Relaxed structures: V2CO2

In a sheet of V2CO2, every C atom was replaced by Si or Ge. Each began in the structure of V2CO2, and the atoms and the in-plane lattice relaxed within its symmetry.

A sheet of V2SiO2, spin-polarized, unstable to distortion according to a learned potential, relaxed in PBEsol (GPAW):
5
Lattice="2.8579 0 0 0 2.8579 0 0 0 17.5902" pbc="T T F"
O 0 0 5.694
V 0 1.429 6.695
Si 1.429 1.429 8.795
V 1.429 0 10.895
O 0 0 11.896

A sheet of V2GeO2, spin-polarized, unstable to distortion according to a learned potential, relaxed in PBEsol (GPAW):
5
Lattice="2.9903 0 0 0 2.9903 0 0 0 17.6866" pbc="T T F"
O 0 0 5.834
V 0 1.495 6.747
Ge 1.495 1.495 8.843
V 1.495 0 10.94
O 0 0 11.853
